Relaxed surfaces of Cs4ZnSe3 (P21/m)

Miller indices refer to the conventional cell with roughly a = 9.3 Å, b = 5.2 Å, c = 14.3 Å, beta = 97.3°. A slab's termination, or an adsorbate's site, needn't be the most stable one. Unless it was free, the lattice is the bulk crystal's, which may come from another functional.

A (001) slab (8 Cs, 6 Se and 2 Zn atoms), relaxed in r2SCAN:
16
Lattice="5.2009 0 0 0 9.3016 0 0 0 28.3992" pbc="T T F"
Cs 3.901 6.975 8.09
Cs 3.901 2.322 8.933
Se 1.3 4.884 9.584
Se 1.3 9.064 9.577
Zn 1.3 6.976 10.772
Cs 3.901 0.039 12.394
Cs 3.901 4.616 12.395
Se 1.3 6.978 13.156
Se 3.901 2.323 15.244
Cs 1.3 4.686 16.004
Cs 1.3 9.262 16.005
Zn 3.901 2.326 17.627
Se 3.901 0.238 18.822
Se 3.901 4.417 18.815
Cs 1.3 6.98 19.466
Cs 1.3 2.327 20.309

A (001) slab (8 Cs, 6 Se and 2 Zn atoms), relaxed in r2SCAN:
16
Lattice="5.2009 0 0 0 9.3016 0 0 0 28.3905" pbc="T T F"
Se 3.901 4.033 8.246
Cs 1.3 6.379 8.729
Cs 1.3 1.844 9.073
Zn 3.901 4.246 10.585
Se 3.901 6.464 11.543
Se 3.901 2.25 11.957
Cs 1.3 8.984 12.593
Cs 1.3 4.433 13.163
Cs 3.901 6.74 15.228
Cs 3.901 2.19 15.798
Se 1.3 8.923 16.433
Se 1.3 4.71 16.848
Zn 1.3 6.928 17.806
Cs 3.901 0.028 19.317
Cs 3.901 4.795 19.661
Se 1.3 7.14 20.144

A (10-1) slab (16 Cs, 12 Se and 4 Zn atoms), relaxed in r2SCAN:
32
Lattice="5.2009 0 0 0 15.9417 0 0 0 32.1297" pbc="T T F"
Cs 3.901 3.594 8.544
Cs 3.901 8.227 8.526
Se 1.3 6.08 9.802
Se 3.901 11.283 10.234
Se 1.3 1.992 10.302
Cs 1.3 14.025 10.71
Zn 1.3 4.127 11.303
Cs 1.3 9.379 11.655
Cs 3.901 6.517 12.47
Zn 3.901 11.717 12.583
Cs 3.901 1.523 12.762
Se 3.901 13.94 13.381
Se 1.3 4.441 13.684
Se 3.901 9.849 14.147
Cs 1.3 12.284 15.32
Cs 1.3 7.831 15.859
Cs 3.901 3.776 16.27
Cs 3.901 15.264 16.809
Se 1.3 1.758 17.982
Se 3.901 7.166 18.446
Se 1.3 13.608 18.749
Cs 1.3 10.084 19.368
Zn 1.3 15.832 19.547
Cs 1.3 5.09 19.659
Cs 3.901 2.227 20.475
Zn 3.901 7.48 20.827
Cs 3.901 13.523 21.42
Se 3.901 9.615 21.828
Se 1.3 0.324 21.896
Se 3.901 5.527 22.328
Cs 1.3 3.38 23.604
Cs 1.3 8.013 23.586

A (100) slab (16 Cs, 12 Se and 4 Zn atoms), relaxed in r2SCAN:
32
Lattice="5.2009 0 0 0 14.2283 0 0 0 34.4848" pbc="T T F"
Cs 1.3 10.464 8.345
Se 3.901 8.044 9.397
Cs 3.901 4.541 9.65
Se 3.901 12.03 10.354
Zn 3.901 9.785 11.053
Cs 1.3 7.359 11.653
Se 1.3 3.703 11.986
Cs 3.901 0.929 12.193
Cs 1.3 11.833 12.897
Se 3.901 9.204 13.411
Cs 3.901 5.551 13.887
Zn 1.3 2.985 14.309
Se 1.3 0.678 14.79
Cs 1.3 8.554 15.931
Se 1.3 4.607 16.096
Cs 3.901 1.842 17.004
Cs 1.3 12.386 17.481
Se 3.901 9.621 18.389
Cs 3.901 5.674 18.554
Se 3.901 13.55 19.695
Zn 3.901 11.243 20.175
Cs 1.3 8.677 20.598
Se 1.3 5.024 21.074
Cs 3.901 2.395 21.588
Cs 1.3 13.299 22.292
Se 3.901 10.525 22.499
Cs 3.901 6.869 22.832
Zn 1.3 4.443 23.431
Se 1.3 2.198 24.13
Cs 1.3 9.687 24.835
Se 1.3 6.184 25.088
Cs 3.901 3.764 26.14

A (101) slab (16 Cs, 12 Se and 4 Zn atoms), relaxed in r2SCAN:
32
Lattice="5.2009 0 0 0 17.9942 0 0 0 29.0549" pbc="T T F"
Se 1.3 0.824 8.23
Cs 1.3 10.764 8.291
Cs 3.901 3.02 8.542
Cs 3.901 16.51 9.339
Cs 1.3 6.478 9.416
Se 3.901 12.712 9.544
Se 3.901 8.657 10.341
Zn 1.3 1.211 10.55
Zn 3.901 10.988 11.134
Se 1.3 3.534 11.359
Cs 1.3 13.823 11.849
Se 1.3 17.368 12.059
Cs 1.3 9.026 12.906
Cs 3.901 5.426 13.084
Cs 3.901 1.383 13.381
Se 3.901 11.451 13.483
Se 1.3 6.543 15.572
Cs 1.3 16.611 15.674
Cs 1.3 12.568 15.971
Cs 3.901 8.968 16.149
Se 3.901 0.626 16.996
Cs 3.901 4.171 17.206
Se 3.901 14.46 17.696
Zn 1.3 7.007 17.921
Zn 3.901 16.783 18.504
Se 1.3 9.338 18.714
Se 1.3 5.282 19.51
Cs 3.901 11.516 19.639
Cs 1.3 1.484 19.716
Cs 1.3 14.974 20.512
Cs 3.901 7.23 20.764
Se 3.901 17.171 20.824
